Relaxed structures: Amm2 BaTiO3(100) on Fm-3m SrF2(110)

3 cells of BaTiO3(100) on 2 of SrF2(110), with [011] along [1-10]; the film is strained by +1.7% and −4.1% in the plane and +1.2% along its normal. The learned potential PET-MAD placed the film on the substrate, for up to three pairs of terminations. DFT then relaxed up to 6 Å on each side of the interface, with the rest of the substrate held and the rest of the film rigid, and the same atoms of each slab alone.

The interface (15 Ba, 36 F, 45 O, 18 Sr and 15 Ti atoms), relaxed in r2SCAN+rVV10:
129
Lattice="4.0827 0 0 0 11.5477 0 0 0 50.4" pbc="T T F"
F 2.042 1.354 6.975
F 2.042 4.419 6.967
F 2.042 7.128 6.975
F 2.042 10.193 6.967
Sr 0 0 7.103
Sr 0 5.774 7.103
Sr 2.04 2.887 8.927
Sr 2.04 8.661 8.927
F 0.001 1.447 9.015
F 0.001 4.326 9.013
F 0.001 7.221 9.015
F 0.001 10.1 9.013
F 2.042 1.446 11.017
F 2.042 4.326 11.016
F 2.042 7.22 11.017
F 2.042 10.1 11.016
Sr 4.082 0 11.051
Sr 4.082 5.774 11.051
F 0 1.444 13.072
Sr 2.041 2.887 13.072
F 0 4.33 13.072
F 0 7.217 13.072
Sr 2.041 8.661 13.072
F 0 10.104 13.072
Sr 0 0 15.114
F 2.041 1.444 15.114
F 2.041 4.33 15.114
Sr 0 5.774 15.114
F 2.041 7.217 15.114
F 2.041 10.104 15.114
F 0 1.444 17.155
Sr 2.041 2.887 17.155
F 0 4.33 17.155
F 0 7.217 17.155
Sr 2.041 8.661 17.155
F 0 10.104 17.155
F 2.042 1.33 19.108
F 2.037 4.415 19.052
Sr 0 5.836 19.206
Sr 0.002 11.46 19.234
F 2.043 7.3 19.302
F 2.044 10.043 19.316
F 4.067 4.14 20.914
Sr 2.031 2.888 20.959
F 4.081 1.408 21.236
F 0.006 7.21 21.404
Sr 2.049 8.678 21.465
F 0.009 10.157 21.468
F 2.011 4.745 22.349
Sr 4.05 5.428 23.152
F 2.094 2.206 23.356
Sr 4.066 0.523 23.465
F 2.078 7.006 23.54
F 2.07 10.504 23.491
O 0.131 2.716 25.244
O 2.137 4.684 25.238
O 2.143 0.787 25.438
Ti 1.929 2.787 25.365
O 0.118 6.604 25.451
Ti 1.919 6.702 25.494
Ti 1.919 10.429 25.529
O 0.114 10.478 25.462
O 2.11 8.553 25.626
O 2.046 2.792 27.324
Ba 4.035 4.67 27.338
Ba 4.043 0.87 27.387
O 2.066 6.555 27.434
Ba 4.044 8.54 27.435
O 2.062 10.489 27.48
O 2.108 0.861 29.43
O 0.097 2.774 29.41
Ti 1.923 2.773 29.439
O 2.12 4.673 29.43
O 0.096 6.595 29.429
Ti 1.924 6.606 29.436
O 2.097 8.529 29.433
O 0.091 10.477 29.445
Ti 1.924 10.474 29.438
Ba 4.04 0.85 31.433
O 2.055 2.756 31.434
Ba 4.04 4.699 31.433
O 2.055 6.606 31.434
Ba 4.04 8.548 31.433
O 2.055 10.455 31.434
O 2.095 0.823 33.443
O 0.079 2.76 33.444
Ti 1.932 2.792 33.442
O 2.095 4.672 33.443
O 0.079 6.61 33.444
Ti 1.932 6.641 33.442
O 2.095 8.521 33.443
O 0.079 10.459 33.444
Ti 1.932 10.491 33.442
Ba 4.04 0.85 35.453
O 2.055 2.756 35.454
Ba 4.04 4.699 35.453
O 2.055 6.606 35.454
Ba 4.04 8.548 35.453
O 2.055 10.455 35.454
O 2.095 0.823 37.464
O 0.079 2.76 37.464
Ti 1.932 2.792 37.462
O 2.095 4.672 37.464
O 0.079 6.61 37.464
Ti 1.932 6.641 37.462
O 2.095 8.521 37.464
O 0.079 10.459 37.464
Ti 1.932 10.491 37.462
Ba 4.038 0.844 39.446
Ba 4.038 4.693 39.446
Ba 4.038 8.542 39.446
O 2.054 2.76 39.452
O 2.054 6.609 39.452
O 2.054 10.458 39.452
O 2.089 0.838 41.485
O 0.061 2.762 41.518
Ti 1.942 2.763 41.515
O 2.089 4.687 41.485
O 0.061 6.611 41.518
Ti 1.942 6.612 41.515
O 2.089 8.536 41.485
O 0.061 10.46 41.518
Ti 1.942 10.461 41.515
Ba 4.031 0.839 43.399
O 2.061 2.762 43.425
Ba 4.031 4.688 43.399
O 2.061 6.611 43.425
Ba 4.031 8.538 43.399
O 2.061 10.46 43.425

The strained slab of Amm2 BaTiO3(100) alone (15 Ba, 45 O and 15 Ti atoms), relaxed in r2SCAN+rVV10:
75
Lattice="4.0827 0 0 0 11.5477 0 0 0 32" pbc="T T F"
O 2.15 0.831 6.978
O 2.15 4.681 6.978
O 2.15 8.53 6.978
O 0.158 2.757 7.059
Ti 1.927 2.762 7.141
O 0.158 6.607 7.059
Ti 1.927 6.611 7.141
O 0.158 10.456 7.059
Ti 1.927 10.461 7.141
Ba 4.044 0.835 8.955
O 2.066 2.758 9.03
Ba 4.044 4.684 8.955
O 2.066 6.608 9.03
Ba 4.044 8.533 8.955
O 2.066 10.457 9.03
O 2.11 0.834 11.039
O 0.1 2.76 11.044
O 2.11 4.683 11.039
O 0.1 6.61 11.044
O 2.11 8.533 11.039
O 0.1 10.459 11.044
Ti 1.92 2.761 11.056
Ti 1.92 6.61 11.056
Ti 1.92 10.459 11.056
Ba 4.039 0.844 13.043
O 2.054 2.751 13.044
Ba 4.039 4.693 13.043
O 2.054 6.6 13.044
Ba 4.039 8.543 13.043
O 2.054 10.449 13.044
O 2.094 0.817 15.053
O 0.079 2.755 15.054
Ti 1.931 2.786 15.052
O 2.094 4.666 15.053
O 0.079 6.604 15.054
Ti 1.931 6.636 15.052
O 2.094 8.515 15.053
O 0.079 10.453 15.054
Ti 1.931 10.485 15.052
Ba 4.039 0.844 17.063
O 2.054 2.751 17.064
Ba 4.039 4.693 17.063
O 2.054 6.6 17.064
Ba 4.039 8.543 17.063
O 2.054 10.449 17.064
O 2.094 0.817 19.073
O 0.079 2.755 19.074
Ti 1.931 2.786 19.072
O 2.094 4.666 19.073
O 0.079 6.604 19.074
Ti 1.931 6.636 19.072
O 2.094 8.515 19.073
O 0.079 10.453 19.074
Ti 1.931 10.485 19.072
Ba 4.037 0.838 21.055
O 2.053 2.754 21.062
Ba 4.037 4.687 21.055
O 2.053 6.603 21.062
Ba 4.037 8.536 21.055
O 2.053 10.452 21.062
O 2.088 0.832 23.095
O 0.061 2.756 23.128
Ti 1.942 2.757 23.125
O 2.088 4.681 23.095
O 0.061 6.605 23.128
Ti 1.942 6.607 23.125
O 2.088 8.53 23.095
O 0.061 10.454 23.128
Ti 1.942 10.456 23.125
Ba 4.03 0.834 25.009
O 2.06 2.756 25.035
Ba 4.03 4.683 25.009
O 2.06 6.606 25.035
Ba 4.03 8.532 25.009
O 2.06 10.455 25.035

The interface (15 Ba, 36 F, 45 O, 18 Sr and 15 Ti atoms), relaxed in r2SCAN+rVV10:
129
Lattice="4.0827 0 0 0 11.5477 0 0 0 50.4" pbc="T T F"
F 2.042 1.354 6.728
F 2.042 4.419 6.721
F 2.042 7.128 6.728
F 2.042 10.193 6.721
Sr 0 0 6.856
Sr 0 5.774 6.856
Sr 2.04 2.887 8.68
Sr 2.04 8.661 8.68
F 0.001 1.447 8.768
F 0.001 4.326 8.766
F 0.001 7.221 8.768
F 0.001 10.1 8.766
Sr 4.082 0 10.805
F 2.042 1.446 10.771
F 2.042 4.326 10.769
Sr 4.082 5.774 10.805
F 2.042 7.22 10.771
F 2.042 10.1 10.769
F 0 1.444 12.826
Sr 2.041 2.887 12.826
F 0 4.33 12.826
F 0 7.217 12.826
Sr 2.041 8.661 12.826
F 0 10.104 12.826
Sr 0 0 14.867
F 2.041 1.444 14.867
F 2.041 4.33 14.867
Sr 0 5.774 14.867
F 2.041 7.217 14.867
F 2.041 10.104 14.867
F 0 1.444 16.909
Sr 2.041 2.887 16.909
F 0 4.33 16.909
F 0 7.217 16.909
Sr 2.041 8.661 16.909
F 0 10.104 16.909
F 2.042 1.425 18.934
F 2.042 4.35 18.934
Sr 0 5.803 18.94
Sr 0.001 11.519 18.941
F 2.042 7.236 18.972
F 2.042 10.086 18.972
F 0.002 1.472 20.941
Sr 2.043 2.887 20.945
F 0.002 4.302 20.94
F 0.001 7.204 21.014
F 0.001 10.119 21.014
Sr 2.042 8.662 21.09
Sr 0.002 0.145 22.96
F 2.044 1.497 23.003
F 2.044 4.278 23.003
Sr 0.002 5.63 22.959
F 2.043 7.058 23.016
F 2.043 10.264 23.017
Ba 2.015 2.89 25.429
O 0.033 0.853 25.472
O 0.033 4.926 25.471
Ba 2.032 6.836 25.689
O 0.033 8.664 25.691
Ba 2.034 10.493 25.691
O 0.088 2.89 27.398
O 2.144 0.981 27.461
Ti 3.995 0.972 27.455
O 2.144 4.801 27.46
Ti 3.995 4.811 27.453
O 0.069 6.726 27.576
O 2.126 8.665 27.61
Ti 4.021 8.665 27.581
O 0.069 10.601 27.577
O 0.033 0.996 29.523
Ba 2.019 2.896 29.527
O 0.033 4.779 29.524
Ba 2.026 6.719 29.574
O 0.05 8.658 29.59
Ba 2.025 10.619 29.574
O 2.147 0.963 31.549
Ti 4 0.995 31.547
O 0.08 2.874 31.549
O 2.147 4.812 31.549
Ti 4 4.844 31.547
O 0.08 6.724 31.549
O 2.147 8.661 31.549
Ti 4 8.693 31.547
O 0.08 10.573 31.549
O 0.04 0.959 33.559
Ba 2.025 2.902 33.558
O 0.04 4.808 33.559
Ba 2.025 6.751 33.558
O 0.04 8.658 33.559
Ba 2.025 10.6 33.558
O 2.147 0.963 35.569
Ti 4 0.995 35.567
O 0.08 2.874 35.569
O 2.147 4.812 35.569
Ti 4 4.844 35.567
O 0.08 6.724 35.569
O 2.147 8.661 35.569
Ti 4 8.693 35.567
O 0.08 10.573 35.569
O 0.04 0.959 37.579
Ba 2.025 2.902 37.578
O 0.04 4.808 37.579
Ba 2.025 6.751 37.578
O 0.04 8.658 37.579
Ba 2.025 10.6 37.578
O 2.175 0.968 39.578
Ti 3.988 0.97 39.562
O 0.103 2.891 39.584
O 2.175 4.817 39.578
Ti 3.988 4.819 39.562
O 0.103 6.74 39.584
O 2.175 8.666 39.578
Ti 3.988 8.668 39.562
O 0.103 10.59 39.584
O 0.053 0.966 41.589
O 0.053 4.816 41.589
O 0.053 8.665 41.589
Ba 2.029 2.892 41.663
Ba 2.029 6.742 41.663
Ba 2.029 10.591 41.663
Ti 3.994 0.972 43.482
Ti 3.994 4.821 43.482
Ti 3.994 8.671 43.482
O 2.227 0.966 43.566
O 2.227 4.815 43.566
O 2.227 8.664 43.566
O 0.138 2.888 43.658
O 0.138 6.737 43.658
O 0.138 10.587 43.658

The strained slab of Amm2 BaTiO3(100) alone (15 Ba, 45 O and 15 Ti atoms), relaxed in r2SCAN+rVV10:
75
Lattice="4.0827 0 0 0 11.5477 0 0 0 32" pbc="T T F"
O 0.047 0.966 6.959
Ba 2.019 2.893 6.989
O 0.047 4.815 6.959
Ba 2.02 6.741 6.989
O 0.047 8.665 6.959
Ba 2.017 10.59 6.988
O 2.133 0.967 8.873
Ti 4.014 0.967 8.871
O 0.079 2.891 8.902
O 2.133 4.817 8.874
Ti 4.014 4.817 8.872
O 0.079 6.74 8.902
O 2.133 8.666 8.873
Ti 4.013 8.666 8.872
O 0.08 10.59 8.902
O 0.041 0.963 10.929
Ba 2.027 2.896 10.942
O 0.041 4.812 10.928
Ba 2.027 6.746 10.942
O 0.041 8.661 10.929
Ba 2.027 10.596 10.943
O 2.15 0.964 12.926
Ti 4.003 0.996 12.924
O 0.083 2.876 12.926
O 2.15 4.813 12.926
Ti 4.003 4.845 12.924
O 0.083 6.725 12.926
O 2.15 8.662 12.926
Ti 4.003 8.694 12.924
O 0.083 10.574 12.926
O 0.043 0.96 14.936
Ba 2.028 2.903 14.935
O 0.043 4.809 14.936
Ba 2.028 6.752 14.935
O 0.043 8.659 14.936
Ba 2.028 10.601 14.935
O 2.15 0.964 16.946
Ti 4.003 0.996 16.944
O 0.083 2.876 16.946
O 2.15 4.813 16.946
Ti 4.003 4.845 16.944
O 0.083 6.725 16.946
O 2.15 8.662 16.946
Ti 4.003 8.694 16.944
O 0.083 10.574 16.946
O 0.043 0.96 18.956
Ba 2.028 2.903 18.956
O 0.043 4.809 18.956
Ba 2.028 6.752 18.956
O 0.043 8.659 18.956
Ba 2.028 10.601 18.956
Ti 3.991 0.971 20.939
Ti 3.991 4.82 20.939
Ti 3.991 8.669 20.939
O 2.178 0.969 20.955
O 0.106 2.892 20.961
O 2.178 4.818 20.955
O 0.106 6.742 20.961
O 2.178 8.667 20.955
O 0.106 10.591 20.961
O 0.056 0.967 22.966
Ba 2.033 2.893 23.04
O 0.056 4.817 22.966
Ba 2.033 6.743 23.04
O 0.056 8.666 22.966
Ba 2.033 10.592 23.04
O 2.23 0.967 24.944
Ti 3.997 0.973 24.859
O 2.23 4.816 24.944
Ti 3.997 4.823 24.859
O 2.23 8.665 24.944
Ti 3.997 8.672 24.859
O 0.141 2.889 25.035
O 0.141 6.739 25.035
O 0.141 10.588 25.035
